Relaxed surfaces of Co4Pt (I4/m)

Miller indices refer to the conventional cell with roughly a = 5.7 Å, c = 3.6 Å. A slab's termination, or an adsorbate's site, needn't be the most stable one. Unless it was free, the lattice is the bulk crystal's, which may come from another functional.

A (121) slab (16 Co and 4 Pt atoms, net moment 30.8 μB), relaxed in RPBE:
20
Lattice="4.488 0 0 2.2489 6.4807 0 0 0 20.6523" pbc="T T F"
Pt 3.744 1.284 7.09
Co 1.521 2.598 7.204
Co 3.706 3.905 7.239
Co 6.002 5.165 7.23
Co 3.751 6.435 7.216
Co 2.951 0.018 9.213
Co 0.801 1.258 9.185
Co 3.003 5.206 9.199
Co 2.988 2.535 9.261
Pt 5.244 3.875 9.306
Pt 4.482 0.011 11.346
Co 2.25 1.351 11.391
Co 2.287 3.869 11.439
Co 4.437 2.628 11.468
Co 4.483 5.161 11.453
Co 3.717 1.288 13.448
Co 3.735 3.932 13.436
Co 5.972 5.202 13.422
Co 3.78 6.462 13.413
Pt 1.493 2.602 13.562

A (121) slab with H added as an adsorbate (32 Co, 1 H and 8 Pt atoms, net moment 61.4 μB), relaxed in RPBE with the first 20 atoms held:
41
Lattice="2.2489 6.4807 0 -8.976 0 0 0 0 20.6523" pbc="T T F"
Pt -5.232 1.284 5.84
Pt -0.744 1.284 5.84
Co -7.455 2.598 5.954
Co -2.967 2.598 5.954
Co -5.269 3.905 5.989
Co -0.781 3.905 5.989
Co -2.974 5.165 5.98
Co 1.514 5.165 5.98
Co -5.225 6.435 5.966
Co -0.737 6.435 5.966
Co -8.175 1.258 7.935
Co -3.687 1.258 7.935
Co -5.973 5.206 7.949
Co -1.485 5.206 7.949
Co -6.025 0.018 7.963
Co -1.537 0.018 7.963
Co -5.988 2.535 8.011
Co -1.5 2.535 8.011
Pt -3.732 3.875 8.056
Pt 0.756 3.875 8.056
Pt -4.495 0.011 10.096
Pt 0.002 0.017 10.099
Co -6.726 1.359 10.141
Co -2.237 1.353 10.135
Co -4.545 2.625 10.215
Co -0.058 2.635 10.21
Co -6.688 3.873 10.182
Co -2.202 3.876 10.186
Co -4.495 5.159 10.205
Co -0.002 5.17 10.2
Co -5.258 1.288 12.228
Co -0.772 1.296 12.194
Co -5.247 3.919 12.177
Co -0.762 3.937 12.179
Co -3.005 5.198 12.204
Co 1.487 5.209 12.167
Co -5.204 6.462 12.18
Co -0.694 6.462 12.157
Pt -7.496 2.62 12.299
Pt -2.996 2.6 12.298
H -3.759 6.453 13.155

A (121) slab with H added as an adsorbate (32 Co, 1 H and 8 Pt atoms, net moment 61.4 μB), relaxed in RPBE with the first 20 atoms held:
41
Lattice="2.2489 6.4807 0 -8.976 0 0 0 0 20.6523" pbc="T T F"
Pt -5.232 1.284 5.84
Pt -0.744 1.284 5.84
Co -7.455 2.598 5.954
Co -2.967 2.598 5.954
Co -5.269 3.905 5.989
Co -0.781 3.905 5.989
Co -2.974 5.165 5.98
Co 1.514 5.165 5.98
Co -5.225 6.435 5.966
Co -0.737 6.435 5.966
Co -8.175 1.258 7.935
Co -3.687 1.258 7.935
Co -5.973 5.206 7.949
Co -1.485 5.206 7.949
Co -6.025 0.018 7.963
Co -1.537 0.018 7.963
Co -5.988 2.535 8.011
Co -1.5 2.535 8.011
Pt -3.732 3.875 8.056
Pt 0.756 3.875 8.056
Pt -4.496 0.011 10.097
Pt -0.005 0.019 10.096
Co -6.729 1.356 10.134
Co -2.242 1.358 10.135
Co -4.545 2.631 10.22
Co -0.058 2.635 10.211
Co -6.686 3.876 10.185
Co -2.203 3.875 10.19
Co -4.5 5.164 10.199
Co -0.003 5.165 10.201
Co -5.256 1.311 12.189
Co -0.763 1.291 12.192
Co -5.24 3.939 12.221
Co -0.757 3.934 12.182
Co -3.002 5.207 12.199
Co 1.475 5.207 12.171
Co -5.199 6.471 12.187
Co -0.713 6.458 12.159
Pt -7.485 2.608 12.29
Pt -2.981 2.586 12.301
H -4.461 5.246 13.172

A (121) slab with H added as an adsorbate (32 Co, 1 H and 8 Pt atoms, net moment 61.4 μB), relaxed in RPBE with the first 20 atoms held:
41
Lattice="2.2489 6.4807 0 -8.976 0 0 0 0 20.6523" pbc="T T F"
Pt -5.232 1.284 5.84
Pt -0.744 1.284 5.84
Co -7.455 2.598 5.954
Co -2.967 2.598 5.954
Co -5.269 3.905 5.989
Co -0.781 3.905 5.989
Co -2.974 5.165 5.98
Co 1.514 5.165 5.98
Co -5.225 6.435 5.966
Co -0.737 6.435 5.966
Co -8.175 1.258 7.935
Co -3.687 1.258 7.935
Co -5.973 5.206 7.949
Co -1.485 5.206 7.949
Co -6.025 0.018 7.963
Co -1.537 0.018 7.963
Co -5.988 2.535 8.011
Co -1.5 2.535 8.011
Pt -3.732 3.875 8.056
Pt 0.756 3.875 8.056
Pt -4.49 0.013 10.091
Pt -0.007 0.011 10.086
Co -6.724 1.349 10.141
Co -2.235 1.353 10.14
Co -4.541 2.63 10.212
Co -0.055 2.626 10.216
Co -6.687 3.867 10.184
Co -2.198 3.871 10.183
Co -4.49 5.168 10.207
Co -0.003 5.159 10.21
Co -5.263 1.284 12.193
Co -0.765 1.282 12.234
Co -5.23 3.923 12.183
Co -0.748 3.927 12.179
Co -3.006 5.206 12.167
Co 1.487 5.21 12.205
Co -5.207 6.463 12.197
Co -0.716 6.466 12.161
Pt -7.472 2.622 12.297
Pt -2.989 2.604 12.3
H -6.724 6.464 13.149

A (121) slab with OH added as an adsorbate (32 Co, 1 H, 1 O and 8 Pt atoms, net moment 61.9 μB), relaxed in RPBE with the first 20 atoms held:
42
Lattice="2.2489 6.4807 0 -8.976 0 0 0 0 20.6523" pbc="T T F"
Pt -5.232 1.284 5.84
Pt -0.744 1.284 5.84
Co -7.455 2.598 5.954
Co -2.967 2.598 5.954
Co -5.269 3.905 5.989
Co -0.781 3.905 5.989
Co -2.974 5.165 5.98
Co 1.514 5.165 5.98
Co -5.225 6.435 5.966
Co -0.737 6.435 5.966
Co -8.175 1.258 7.935
Co -3.687 1.258 7.935
Co -5.973 5.206 7.949
Co -1.485 5.206 7.949
Co -6.025 0.018 7.963
Co -1.537 0.018 7.963
Co -5.988 2.535 8.011
Co -1.5 2.535 8.011
Pt -3.732 3.875 8.056
Pt 0.756 3.875 8.056
Pt -4.493 0.004 10.077
Pt 0.002 0.007 10.12
Co -6.726 1.332 10.137
Co -2.227 1.335 10.147
Co -4.534 2.618 10.189
Co -0.049 2.609 10.215
Co -6.687 3.876 10.18
Co -2.19 3.859 10.164
Co -4.493 5.167 10.206
Co 0.003 5.168 10.204
Co -5.206 3.881 12.15
Co -5.247 1.282 12.181
Co -0.746 3.914 12.167
Co -2.979 5.19 12.16
Co 1.41 5.157 12.235
Co -5.088 6.448 12.231
Co -0.771 6.467 12.154
Co -0.787 1.353 12.26
Pt -7.451 2.625 12.28
Pt -2.993 2.607 12.297
O -6.689 6.446 13.52
H -6.716 6.452 14.49

A (121) slab with OH added as an adsorbate (32 Co, 1 H, 1 O and 8 Pt atoms, net moment 61.8 μB), relaxed in RPBE with the first 20 atoms held:
42
Lattice="2.2489 6.4807 0 -8.976 0 0 0 0 20.6523" pbc="T T F"
Pt -5.232 1.284 5.84
Pt -0.744 1.284 5.84
Co -7.455 2.598 5.954
Co -2.967 2.598 5.954
Co -5.269 3.905 5.989
Co -0.781 3.905 5.989
Co -2.974 5.165 5.98
Co 1.514 5.165 5.98
Co -5.225 6.435 5.966
Co -0.737 6.435 5.966
Co -8.175 1.258 7.935
Co -3.687 1.258 7.935
Co -5.973 5.206 7.949
Co -1.485 5.206 7.949
Co -6.025 0.018 7.963
Co -1.537 0.018 7.963
Co -5.988 2.535 8.011
Co -1.5 2.535 8.011
Pt -3.732 3.875 8.056
Pt 0.756 3.875 8.056
Pt -8.959 0.011 10.095
Pt -4.495 0.003 10.124
Co -2.232 1.342 10.116
Co -6.712 1.343 10.164
Co -4.525 2.615 10.189
Co -0.051 2.619 10.193
Co -6.676 3.864 10.163
Co -2.194 3.864 10.162
Co -4.479 5.16 10.23
Co 0.002 5.161 10.185
Co -5.249 3.881 12.144
Co -0.632 6.455 12.139
Co -0.762 1.295 12.184
Co -0.763 3.931 12.163
Co -2.954 5.167 12.249
Co 1.497 5.2 12.161
Co -5.261 6.44 12.238
Co -5.247 1.33 12.26
Pt -7.512 2.642 12.286
Pt -2.985 2.584 12.284
O -3.768 6.45 13.59
H -3.796 6.469 14.559
